Relaxed structures from a DFT study of an O vacancy near the interface of SiO2 on 4H-SiC(1-100)

They can include metastable forms and reference structures, such as a clean host or a free molecule. Learned potentials proposed many of the starting structures, and made any amorphous part.

A periodic cell (C80H4O68Si112, charge +2), relaxed in r2SCAN:
264
Lattice="12.3112 0 0 0 10.0772 0 -0.1149 0.7693 25.09" pbc="T T T"
C 7.819 7.067 0.147
Si 4.561 5.213 0.176
Si 7.666 5.162 0.157
C 4.653 7.142 0.189
C 1.515 7.152 0.222
H 3.013 10.04 0.159
Si 10.789 5.128 0.33
Si 1.506 5.251 0.293
C 10.787 7.025 0.346
C 6.118 4.554 1.023
Si 6.132 2.658 1.109
Si 3.059 2.756 1.106
C 9.186 4.532 1.101
Si 6.244 7.753 1.06
C 6.204 9.63 1.119
Si 0.016 2.634 1.152
Si 9.223 2.687 1.213
C 0.023 4.519 1.163
C 3.064 4.652 1.171
Si -0.006 7.743 1.189
Si 3.037 7.731 1.169
Si 9.261 7.75 1.172
C 3.081 9.603 1.169
C 9.235 9.644 1.159
C 12.27 9.621 1.181
Si 1.523 0.179 2.042
Si 4.631 0.189 2.011
C 1.563 2.067 2.017
C 4.587 2.081 1.981
C 7.665 2.069 2.042
Si 7.707 0.177 2.077
Si 10.758 0.175 2.095
C 10.775 2.068 2.061
C 6.183 7.095 2.836
Si -0.001 5.183 2.944
Si 3.069 5.221 2.946
Si 6.143 5.192 2.868
Si 9.209 5.199 2.902
C 0.002 7.084 2.936
C 3.077 7.114 2.92
C 9.235 7.096 2.921
Si 1.54 2.688 3.814
Si 4.599 2.69 3.791
Si 7.678 2.689 3.818
Si 10.768 2.689 3.83
C 1.536 4.578 3.833
C 4.613 4.582 3.791
C 7.673 4.576 3.785
C 10.752 4.577 3.803
Si 1.529 7.731 3.834
Si 4.633 7.736 3.78
Si 7.697 7.72 3.806
Si 10.771 7.717 3.832
C 1.528 9.617 3.812
C 4.623 9.622 3.783
C 7.693 9.608 3.827
C 10.762 9.606 3.844
Si -0.008 0.17 4.723
Si 3.073 0.169 4.697
Si 6.15 0.171 4.702
Si 9.228 0.167 4.729
C -0.004 2.067 4.702
C 3.071 2.064 4.69
C 6.138 2.064 4.678
C 9.223 2.064 4.705
Si 1.523 5.208 5.617
Si 4.606 5.209 5.581
Si 7.678 5.209 5.581
Si 10.754 5.21 5.593
C 1.528 7.104 5.604
C 4.616 7.107 5.56
C 7.686 7.102 5.577
C 10.762 7.101 5.599
Si -0.018 2.692 6.484
Si 3.06 2.69 6.472
Si 6.141 2.688 6.457
Si 9.225 2.69 6.489
C -0.027 4.581 6.492
C 3.068 4.58 6.491
C 6.137 4.576 6.457
C 9.221 4.58 6.475
Si -0.018 7.728 6.504
Si 3.074 7.727 6.482
Si 6.15 7.729 6.469
Si 9.224 7.728 6.489
C -0.014 9.615 6.493
C 3.063 9.615 6.472
C 6.146 9.617 6.471
C 9.228 9.616 6.496
C 4.604 2.063 7.323
C 7.679 2.064 7.347
C 1.512 2.066 7.357
C 10.765 2.074 7.393
Si 1.52 10.248 7.379
Si 4.602 10.245 7.355
Si 7.685 10.248 7.369
Si 10.765 10.252 7.397
Si 6.13 5.209 8.233
C 6.15 7.102 8.239
Si 3.061 5.208 8.288
Si 9.219 5.214 8.263
Si 12.271 5.212 8.284
C -0.03 7.105 8.287
C 3.068 7.103 8.267
C 9.22 7.107 8.265
Si 1.494 2.685 9.134
Si 4.601 2.69 9.081
Si 7.673 2.692 9.12
C 7.664 4.58 9.092
Si 4.625 7.717 9.143
Si 7.681 7.734 9.148
C 4.6 9.601 9.124
C 7.686 9.618 9.141
Si 10.761 2.7 9.189
C 1.493 4.576 9.16
C 4.615 4.579 9.17
C 10.738 4.592 9.212
Si 1.518 7.73 9.158
Si 10.739 7.735 9.188
C 1.507 9.617 9.161
C 10.765 9.623 9.178
C 3.06 2.034 9.914
C 6.119 2.056 9.956
C 9.204 2.062 10.02
Si 3.063 10.213 10.019
Si 6.134 10.25 9.993
Si 9.222 10.257 10.045
C -0.01 2.09 10.119
Si -0.018 10.261 10.096
Si 7.651 5.219 10.84
Si 1.477 5.225 10.937
C 1.516 7.115 10.939
C 4.657 7.1 10.932
C 7.68 7.118 10.936
Si 4.646 5.207 10.989
Si 10.723 5.245 11.025
C 10.715 7.138 11.003
Si 3.036 2.688 11.61
Si 6.071 2.663 11.708
Si 9.214 2.668 11.792
C 9.127 4.544 11.767
C 3.029 4.576 11.757
Si 3.105 7.683 11.789
Si -0.028 7.756 11.822
Si 6.166 7.787 11.82
C 3.068 9.555 11.815
C 6.137 9.66 11.762
C 9.217 9.676 11.839
Si -0.017 2.747 11.945
C 6.212 4.537 11.859
Si 9.173 7.799 11.875
C -0.022 9.618 11.903
C 12.253 4.646 11.972
C 4.52 2.077 12.583
C 7.606 2.102 12.63
C 1.613 2.045 12.653
C 10.731 2.068 12.732
Si 1.563 10.222 12.71
Si 4.593 10.264 12.657
Si 7.645 10.317 12.667
Si 10.747 10.272 12.8
O 8.718 4.923 13.144
O 3.265 6.911 13.248
O -0.06 7.12 13.338
Si 7.175 4.427 13.509
Si 2.971 5.318 13.467
O 6.356 7.476 13.459
O 8.953 7.54 13.516
Si 0.06 5.526 13.672
H 10.646 2.471 13.752
O 2.132 2.526 13.949
O 7.317 2.818 13.888
Si 3.777 2.766 14.11
H 4.635 9.815 14.065
O 1.547 5.229 14.234
O 7.598 9.708 14.19
O 4.016 4.396 14.328
Si 7.628 8.08 14.306
O 1.69 9.777 14.273
O 10.745 9.772 14.377
O 6.72 5.115 14.871
O 11.349 5.231 14.915
O 4.219 2.065 15.476
Si 1.725 9.077 15.72
O 2.716 7.78 15.757
O 7.606 7.836 15.934
Si 11.101 9.463 15.924
O 0.193 8.672 16.084
Si 6.063 5.18 16.328
O 5.065 6.455 16.319
Si 11.224 4.882 16.488
O 10.766 3.331 16.637
O 11.2 0.77 16.747
Si 3.989 7.567 16.737
O 9.948 8.585 16.684
Si 4.157 2.867 16.877
O 5.429 3.839 16.95
O 2.292 10.111 16.853
O 2.884 3.865 16.971
O 4.662 9.06 16.982
O 0.362 5.034 17.247
O 10.024 5.757 17.24
Si 8.427 8.479 17.172
O 7.33 5.321 17.317
Si 11.544 2.155 17.444
O 0.813 2.479 17.485
Si 1.479 3.936 17.748
Si 3.674 10.178 17.71
O 7.909 9.87 17.832
O 4.18 1.626 17.929
Si 8.664 5.592 18.095
O 3.379 7.109 18.182
O 8.148 7.308 18.554
O 11.089 2.216 18.989
O 8.876 4.469 19.233
O 3.49 9.579 19.217
O 1.881 4.186 19.296
Si 8.313 10.327 19.369
Si 3.657 7.992 19.502
O 9.851 9.811 19.485
O 8.089 1.838 19.758
O 5.278 7.716 19.824
Si 6.886 7.761 19.991
O 12.036 8.277 20.23
O 7.37 9.279 20.244
Si 8.674 3.287 20.375
Si 11.386 2.222 20.579
O 2.485 7.61 20.557
Si 10.903 9.387 20.665
Si 1.343 4.343 20.806
O 0.623 5.803 20.891
Si 0.909 7.392 20.973
O 11.639 0.698 21.076
O 0.289 3.147 21.07
O 7.207 6.627 21.067
O 10.02 2.875 21.161
O 7.845 4.125 21.509
O 9.871 8.856 21.796
O 2.56 4.162 21.894
Si 7.93 5.614 22.164
O 9.358 6.381 22.379
O 0.752 7.863 22.505
Si 9.482 7.892 23.018
O 2.957 9.024 23.127
Si 2.794 4.492 23.46
Si 1.387 8.767 23.648
O 5.21 10.303 23.567
O 4.137 5.418 23.737
O 7.311 5.518 23.66
O 0.791 10.283 23.668
O 7.737 0.884 23.814
O 8.06 8.231 23.821
O 10.543 0.857 23.859
O 1.498 5.393 23.875
Si 4.307 9.045 23.924
H 10.756 5.475 24.015
O 10.733 8.147 24.022
Si 6.284 1.076 24.524
O 2.91 3.243 24.538
Si 12.018 1.029 24.56
Si 9.139 1.205 24.591
O 5.977 2.665 24.707
O -0.053 2.643 24.755
O 9.123 2.825 24.794

A periodic cell (C80H4O68Si112, charge +2), relaxed in r2SCAN:
264
Lattice="12.3112 0 0 0 10.0772 0 -0.1149 0.7693 25.09" pbc="T T T"
Si 4.572 5.248 0.134
C 4.696 7.156 0.069
H 3.097 10.026 0.138
Si 7.659 5.124 0.198
C 7.811 7.037 0.189
C 1.542 7.177 0.2
Si 10.774 5.112 0.311
Si 1.522 5.288 0.283
C 10.765 7.007 0.314
Si 0.027 2.645 1.137
Si 6.133 2.664 1.114
Si 3.065 2.772 1.092
C 0.025 4.536 1.149
C 6.108 4.549 1.05
C 9.196 4.527 1.133
Si 0.02 7.769 1.15
Si 3.12 7.756 1.075
Si 6.187 7.761 1.059
C 6.216 9.636 1.127
Si 9.227 2.68 1.217
C 3.077 4.666 1.161
Si 9.248 7.776 1.212
C 3.099 9.622 1.16
C 9.247 9.648 1.16
C 12.285 9.637 1.167
Si 1.55 0.188 2.018
Si 4.636 0.195 1.999
C 1.571 2.082 2.014
C 4.59 2.089 1.986
Si 7.704 0.181 2.071
Si 10.776 0.185 2.082
C 7.673 2.071 2.053
C 10.79 2.076 2.061
C 6.18 7.104 2.844
Si 0.002 5.197 2.923
Si 3.082 5.244 2.92
Si 6.138 5.201 2.863
Si 9.216 5.202 2.908
C 0.004 7.098 2.908
C 3.098 7.134 2.878
C 9.241 7.101 2.933
Si 1.549 2.702 3.798
Si 4.603 2.701 3.78
Si 7.685 2.697 3.815
Si 10.779 2.698 3.823
C 1.545 4.594 3.821
C 4.615 4.592 3.796
C 7.677 4.587 3.792
C 10.764 4.587 3.808
Si 1.551 7.744 3.797
Si 4.63 7.748 3.774
Si 7.689 7.734 3.811
Si 10.786 7.733 3.83
C 1.54 9.63 3.799
C 4.634 9.635 3.785
C 7.705 9.617 3.83
C 10.775 9.617 3.838
Si 0.007 0.182 4.712
Si 3.082 0.181 4.687
Si 6.155 0.184 4.699
Si 9.238 0.179 4.725
C 0.008 2.078 4.7
C 3.078 2.076 4.689
C 6.145 2.076 4.681
C 9.235 2.075 4.706
Si 1.532 5.224 5.598
Si 4.613 5.223 5.572
Si 7.684 5.221 5.577
Si 10.765 5.222 5.587
C 1.539 7.118 5.584
C 4.624 7.12 5.56
C 7.695 7.113 5.581
C 10.774 7.112 5.598
Si -0.006 2.704 6.475
Si 3.068 2.703 6.462
Si 6.15 2.702 6.452
Si 9.235 2.703 6.483
C -0.015 4.593 6.49
C 3.077 4.593 6.485
C 6.145 4.589 6.46
C 9.231 4.592 6.475
Si -0.003 7.74 6.494
Si 3.082 7.74 6.474
Si 6.155 7.744 6.47
Si 9.233 7.742 6.487
C -0.001 9.627 6.487
C 3.075 9.628 6.468
C 6.158 9.63 6.472
C 9.24 9.629 6.495
C 4.614 2.076 7.326
C 7.69 2.078 7.349
C 1.524 2.077 7.354
C 10.777 2.085 7.391
Si 1.532 10.26 7.374
Si 4.612 10.258 7.354
Si 7.696 10.262 7.369
Si 10.776 10.263 7.393
Si 6.141 5.225 8.23
C 6.164 7.117 8.24
Si -0.027 5.226 8.274
Si 3.072 5.223 8.275
Si 9.228 5.229 8.256
C -0.017 7.117 8.281
C 3.081 7.117 8.262
C 9.231 7.12 8.263
Si 1.508 2.698 9.125
Si 4.61 2.707 9.079
Si 7.684 2.709 9.118
C 1.509 4.586 9.149
C 7.677 4.595 9.1
Si 4.637 7.732 9.146
C 4.616 9.616 9.122
C 7.701 9.634 9.143
Si 10.775 2.712 9.179
C 4.627 4.595 9.166
C 10.747 4.602 9.209
Si 1.532 7.742 9.155
Si 7.694 7.749 9.154
Si 10.749 7.746 9.186
C 1.522 9.628 9.155
C 10.777 9.634 9.174
C 3.072 2.047 9.921
C 6.131 2.071 9.963
C 9.217 2.077 10.022
Si 3.076 10.227 10.019
Si 6.147 10.264 10.001
C 0.005 2.094 10.111
Si -0.006 10.266 10.093
Si 9.237 10.268 10.053
Si 7.661 5.244 10.845
Si 1.496 5.237 10.92
C 1.531 7.126 10.932
C 4.677 7.119 10.935
C 7.693 7.135 10.94
Si 4.656 5.225 10.985
Si 10.737 5.257 11.015
C 10.722 7.145 10.995
Si 3.05 2.706 11.619
Si 6.073 2.686 11.71
Si 9.237 2.684 11.786
C 3.046 4.592 11.753
C 9.127 4.558 11.79
Si 3.117 7.699 11.789
Si -0.019 7.759 11.819
Si 6.187 7.804 11.844
C 3.087 9.572 11.803
C 6.152 9.682 11.769
C 9.235 9.69 11.843
Si -0.003 2.754 11.924
C -0.034 4.643 11.932
C 6.224 4.551 11.86
Si 9.184 7.812 11.895
C -0.011 9.621 11.889
C 4.53 2.094 12.601
C 1.632 2.038 12.669
C 7.616 2.116 12.653
C 10.747 2.077 12.727
Si 1.57 10.204 12.717
Si 4.604 10.279 12.67
Si 7.666 10.32 12.692
Si 10.768 10.28 12.817
O 8.717 4.94 13.152
O 3.283 6.934 13.246
O -0.06 7.102 13.317
Si 7.162 4.467 13.532
Si 2.993 5.342 13.469
O 6.391 7.493 13.468
O 8.971 7.558 13.524
Si 0.08 5.505 13.631
H 10.681 2.481 13.748
O 7.353 2.838 13.874
O 2.132 2.509 13.955
Si 3.777 2.781 14.145
H 4.638 9.825 14.074
O 1.563 5.233 14.2
O 1.709 9.672 14.233
O 7.617 9.719 14.202
O 4.013 4.408 14.328
Si 7.654 8.088 14.367
O 10.793 9.816 14.382
O 11.358 5.092 14.792
O 6.638 5.116 14.87
O 4.203 2.09 15.509
Si 1.71 8.992 15.707
O 2.728 7.724 15.825
Si 11.134 9.432 15.934
O 7.622 7.827 15.959
O 0.177 8.528 15.993
Si 11.295 4.708 16.368
Si 6.077 5.188 16.392
O 5.049 6.441 16.422
O 10.971 3.125 16.46
O 9.875 8.759 16.663
O 11.496 0.653 16.798
O 2.236 10.126 16.752
Si 4.164 2.864 16.941
Si 3.975 7.548 16.87
O 5.447 3.818 16.975
O 2.908 3.873 17.088
O 0.415 4.962 17.12
O 10.085 5.494 17.076
O 4.587 9.063 17.087
O 7.387 5.308 17.273
Si 8.434 8.378 17.303
Si 11.644 2.068 17.485
O 0.878 2.46 17.746
Si 3.547 10.179 17.723
Si 1.487 3.959 17.838
O 4.131 1.599 17.952
Si 8.768 5.555 18.018
O 7.628 9.607 18.054
O 3.353 7.111 18.305
O 8.644 7.156 18.384
O 10.948 2.164 18.934
O 8.854 4.369 19.139
O 3.141 9.627 19.192
O 1.745 4.389 19.372
Si 3.248 8.064 19.613
Si 7.868 10.221 19.579
O 9.453 9.823 19.667
O 7.77 1.816 19.817
Si 8.471 3.276 20.308
O 1.905 7.664 20.378
O 11.536 8.157 20.417
Si 11.194 2.197 20.535
O 4.606 7.865 20.458
O 6.861 9.38 20.621
Si 10.563 9.422 20.762
Si 1.143 4.357 20.869
O 11.451 0.673 21.046
O 0.125 3.107 21.013
O 9.81 2.819 21.111
O 0.319 5.747 21.106
Si 0.496 7.359 21.076
O 7.666 4.259 21.378
Si 5.901 8.219 21.36
O 6.703 6.796 21.534
O 2.401 4.133 21.915
O 9.573 9.069 21.994
Si 7.697 5.677 22.174
O 9.151 6.463 22.279
O 0.596 7.923 22.586
Si 9.296 7.901 23.017
O 3.019 8.906 23.049
Si 2.756 4.487 23.448
Si 4.624 8.845 23.403
Si 1.485 8.791 23.593
O 5.108 10.415 23.627
O 4.121 5.387 23.719
O 7.358 5.401 23.749
O 0.869 10.316 23.675
O 7.723 0.89 23.837
O 10.567 0.864 23.875
O 1.486 5.416 23.883
O 7.934 8.23 23.917
H 10.69 5.474 23.986
O 10.556 8.129 24.039
Si 12.06 1.042 24.532
Si 6.235 1.087 24.506
O 2.882 3.248 24.54
Si 9.141 1.207 24.571
O -0.04 2.661 24.747
O 5.993 2.691 24.726
O 9.14 2.825 24.802

A periodic cell (C80H4O68Si112, charge +1, net moment 1 μB), relaxed in r2SCAN:
264
Lattice="12.3112 0 0 0 10.0772 0 -0.1149 0.7693 25.09" pbc="T T T"
H 3.019 10.022 0.149
Si 7.651 5.133 0.163
Si 4.547 5.196 0.163
C 7.775 7.044 0.182
C 4.638 7.126 0.155
C 1.503 7.15 0.227
Si 10.767 5.126 0.31
Si 1.493 5.253 0.296
C 10.75 7.021 0.336
C 6.099 4.532 1.022
Si 0.005 2.633 1.145
Si 6.115 2.638 1.096
Si 3.044 2.748 1.099
C 9.177 4.521 1.105
Si 3.034 7.728 1.147
Si 6.214 7.733 1.064
C 6.188 9.611 1.11
Si 9.212 2.678 1.207
C 0.003 4.517 1.152
C 3.052 4.643 1.167
Si 9.236 7.735 1.181
Si 12.284 7.74 1.168
C 3.07 9.596 1.165
C 9.223 9.631 1.151
C 12.259 9.618 1.173
Si 1.516 0.172 2.031
Si 4.62 0.176 2.001
C 1.551 2.062 2.012
C 4.573 2.068 1.975
C 7.652 2.056 2.033
Si 7.694 0.163 2.062
Si 10.748 0.166 2.083
C 10.766 2.06 2.054
C 6.167 7.082 2.838
Si -0.01 5.178 2.932
Si 3.066 5.215 2.937
Si 6.134 5.178 2.86
Si 9.205 5.189 2.898
C -0.008 7.08 2.92
C 3.076 7.107 2.905
C 9.227 7.086 2.928
Si 1.537 2.683 3.805
Si 4.595 2.681 3.781
Si 7.673 2.679 3.807
Si 10.765 2.682 3.821
C 1.532 4.573 3.822
C 4.608 4.572 3.785
C 7.669 4.567 3.778
C 10.75 4.569 3.798
Si 1.527 7.725 3.815
Si 4.628 7.727 3.775
Si 7.689 7.71 3.8
Si 10.767 7.711 3.824
C 1.526 9.611 3.801
C 4.621 9.614 3.776
C 7.689 9.599 3.817
C 10.76 9.599 3.834
Si -0.008 0.164 4.711
Si 3.073 0.162 4.685
Si 6.149 0.164 4.692
Si 9.227 0.16 4.718
C -0.006 2.061 4.694
C 3.069 2.057 4.681
C 6.136 2.057 4.67
C 9.221 2.057 4.695
Si 1.529 5.204 5.604
Si 4.614 5.203 5.571
Si 7.684 5.203 5.572
Si 10.761 5.205 5.584
C 1.536 7.099 5.589
C 4.623 7.101 5.554
C 7.692 7.096 5.571
C 10.771 7.096 5.592
Si 6.149 2.684 6.448
C 6.145 4.572 6.447
Si -0.01 2.688 6.475
Si 3.068 2.685 6.461
Si 9.232 2.686 6.479
C -0.018 4.577 6.482
C 3.077 4.576 6.477
C 9.229 4.575 6.465
Si -0.006 7.724 6.492
Si 3.084 7.723 6.471
Si 6.159 7.725 6.462
Si 9.233 7.724 6.479
C -0.004 9.611 6.481
C 3.074 9.611 6.46
C 6.156 9.613 6.461
C 9.237 9.613 6.485
C 1.523 2.062 7.346
C 4.613 2.06 7.315
C 7.688 2.062 7.339
Si 4.615 10.242 7.344
C 10.775 2.071 7.382
Si 1.534 10.245 7.365
Si 7.697 10.246 7.36
Si 10.777 10.249 7.386
Si 6.149 5.208 8.224
C 6.171 7.101 8.229
Si -0.021 5.21 8.272
Si 3.082 5.206 8.271
Si 9.236 5.212 8.252
C -0.008 7.103 8.273
C 3.09 7.101 8.254
C 9.24 7.106 8.252
Si 1.517 2.683 9.123
Si 4.621 2.69 9.075
Si 7.691 2.693 9.113
C 1.519 4.573 9.138
C 7.683 4.581 9.084
Si 1.544 7.728 9.145
Si 4.649 7.717 9.135
Si 7.704 7.734 9.14
C 1.534 9.615 9.143
C 4.625 9.601 9.109
C 7.71 9.62 9.13
Si 10.78 2.699 9.18
C 4.635 4.579 9.155
C 10.756 4.59 9.198
Si 10.761 7.734 9.173
C 10.789 9.624 9.164
C 3.081 2.035 9.911
C 6.138 2.058 9.95
C 9.224 2.068 10.011
Si 3.091 10.214 10.004
Si 6.159 10.252 9.985
Si 9.248 10.262 10.037
C 0.016 2.084 10.103
Si 0.013 10.258 10.08
Si 7.678 5.224 10.835
Si 1.517 5.223 10.91
C 1.553 7.114 10.923
C 4.694 7.101 10.923
C 7.713 7.123 10.922
Si 4.678 5.207 10.975
Si 10.751 5.246 11.01
C 10.747 7.139 10.98
Si 3.068 2.685 11.615
Si 6.1 2.668 11.707
C 3.064 4.578 11.741
Si 9.241 2.678 11.787
C 6.237 4.542 11.847
C 9.153 4.554 11.765
Si 3.143 7.688 11.775
Si 0.005 7.754 11.802
Si 6.208 7.792 11.82
C 3.112 9.558 11.786
C 6.173 9.666 11.751
C 9.258 9.685 11.826
Si 0.021 2.741 11.929
C -0.01 4.637 11.916
Si 9.211 7.807 11.861
C 0.024 9.615 11.88
C 4.552 2.08 12.588
C 7.636 2.112 12.625
Si 4.63 10.266 12.648
C 1.649 2.029 12.664
C 10.766 2.079 12.707
Si 1.616 10.197 12.706
Si 7.684 10.324 12.662
Si 10.802 10.284 12.78
O 8.727 4.94 13.135
O 3.303 6.93 13.242
O -0.038 7.096 13.305
O 6.42 7.487 13.448
Si 7.183 4.448 13.518
Si 3.022 5.332 13.45
O 9.014 7.553 13.493
Si 0.115 5.497 13.6
H 10.694 2.467 13.733
O 7.337 2.834 13.878
O 2.169 2.508 13.961
Si 3.814 2.772 14.126
H 4.67 9.808 14.052
O 1.593 5.236 14.19
O 1.823 9.651 14.227
O 7.649 9.714 14.176
O 4.046 4.404 14.315
Si 7.695 8.085 14.316
O 10.893 9.825 14.351
O 11.407 5.075 14.775
O 6.678 5.14 14.855
O 4.276 2.106 15.5
Si 1.843 9.011 15.715
O 2.85 7.742 15.95
O 7.701 7.816 15.911
Si 11.254 9.431 15.883
O 0.31 8.558 15.997
Si 11.371 4.721 16.35
Si 6.178 5.21 16.387
O 11.014 3.147 16.488
O 5.172 6.479 16.503
O 10.03 8.66 16.565
O 2.355 10.168 16.747
O 11.525 0.655 16.786
Si 4.252 2.9 16.913
O 5.534 3.85 16.978
Si 4.119 7.593 16.973
O 2.991 3.905 17.053
O 0.494 4.966 17.101
O 10.197 5.557 17.062
Si 8.57 8.396 17.187
O 4.711 9.124 17.154
O 7.51 5.29 17.251
Si 11.718 2.068 17.466
O 0.963 2.453 17.677
Si 3.643 10.239 17.74
Si 1.568 3.952 17.792
O 7.882 9.738 17.845
O 4.221 1.66 17.959
Si 8.878 5.609 17.988
O 8.716 7.216 18.335
O 3.606 7.192 18.474
O 11.077 2.167 18.941
O 9.008 4.463 19.144
O 3.219 9.714 19.22
O 1.842 4.349 19.337
Si 8.101 10.321 19.374
O 9.654 9.877 19.568
O 7.956 1.891 19.677
Si 3.393 8.19 19.742
Si 8.609 3.336 20.266
Si 6.307 7.944 20.309
O 7.085 9.417 20.325
O 11.662 8.195 20.371
Si 11.296 2.203 20.542
O 2.044 7.746 20.48
O 4.709 8.145 20.733
Si 10.662 9.436 20.743
Si 1.236 4.36 20.828
O 0.225 3.115 21.018
O 0.427 5.765 21.005
O 11.535 0.688 21.087
O 9.919 2.855 21.099
Si 0.588 7.374 21.051
O 7.764 4.268 21.346
O 6.831 6.817 21.388
O 2.469 4.157 21.903
O 9.62 9.043 21.917
Si 7.773 5.7 22.133
O 9.211 6.481 22.299
O 0.585 7.851 22.592
Si 9.314 7.943 23.027
O 2.913 8.954 23.093
Si 2.756 4.484 23.455
O 5.185 10.266 23.547
Si 1.351 8.754 23.648
O 4.113 5.394 23.73
O 7.331 5.442 23.689
O 0.798 10.288 23.675
O 7.719 0.88 23.81
Si 4.313 8.961 23.811
O 10.54 0.868 23.863
O 1.477 5.4 23.883
O 7.912 8.238 23.869
H 10.708 5.489 23.986
O 10.585 8.158 24.022
Si 6.257 1.044 24.505
O 2.88 3.235 24.534
Si 12.014 1.034 24.553
Si 9.124 1.197 24.58
O -0.056 2.647 24.75
O 5.945 2.635 24.701
O 9.109 2.816 24.791
